Computed properties of Mg2YSi2 (P4/mmm)

The starting structure is a guess, made by putting other elements into another crystal's structure, and relaxing or resizing it with learned potentials.

How was it computed?
r2SCAN: meta-GGA DFT (our DFT code), gave the structure
HSE06: hybrid DFT (our DFT code), relaxed for itself
PBEsol: plane-wave DFT (our DFT code), relaxed for itself

Computing times, on virtual CPUs of a shared AMD EPYC server
Method | k-points | One run
r2SCAN (our DFT code) | 9×9×6 | 22 s on 1 CPU
r2SCAN (VASP) | 9×9×6 | not given
PBEsol (our DFT code) | 9×9×6 | 20 s on 1 CPU
mBEEF (VASP) | 9×9×6 | not given
SCAN (GPAW) | 9×9×6 | not given
HSE06 (our DFT code) | 7×7×5 | 31 s on 2 CPUs
HSEsol (our DFT code) | 7×7×5 | 32 s on 2 CPUs
One run is the wall time to compute the 5-atom cell from scratch, at fixed geometry with those k-points, plus any analysis of its bands, orbitals and charges, which differs between methods.

HSE06 tends to make a metal's bands too wide and its moments too large, so a GGA is often nearer to measurement. The density of states is a broadened average over interpolated bands, and can be 20% or more from the value at the Fermi level itself. The k-mesh alone can make changes of about 3% in the density of states, so its trend here is hardly resolved.

What does the calculation predict?
Property | Method and value
Formation energy (eV/atom) | r2SCAN gives −0.433, HSE06 gives −0.429, PBEsol gives −0.422
Volume per atom (Å³) | r2SCAN gives 20.14, HSE06 gives 20.08, PBEsol gives 19.72
Bulk modulus (GPa) | HSE06 gives 74, PBEsol gives 74
Density of states at E_F (states/eV per atom) | r2SCAN gives 0.31, HSE06 gives 0.26, PBEsol gives 0.36
Shear modulus (GPa) | HSE06 gives 47, PBEsol gives 44
Debye temperature from elasticity (K) | HSE06 gives 465, PBEsol gives 449

It has no band gap in r2SCAN, and the states at the Fermi level are mainly Si p and Y d. It has none in HSE06 or HSEsol either.

What is known of its stability?
At 0 K, r2SCAN finds no imaginary vibration at the zone centre, though the machine-learned potential PET-OMAD-S finds it unstable, with imaginary vibration in a supercell of 40 atoms (down to 80i cm⁻¹).

Where are the atoms?
The crystal is tetragonal (P4/mmm). Its primitive cell in extended XYZ format, in Å:
5
Lattice="-4.1724 0 0 0 -4.1724 0 0 0 5.7853" pbc="T T T"
Mg 0 -2.086 2.893
Mg -2.086 0 2.893
Si -2.086 -2.086 1.14
Si -2.086 -2.086 4.645
Y 0 0 0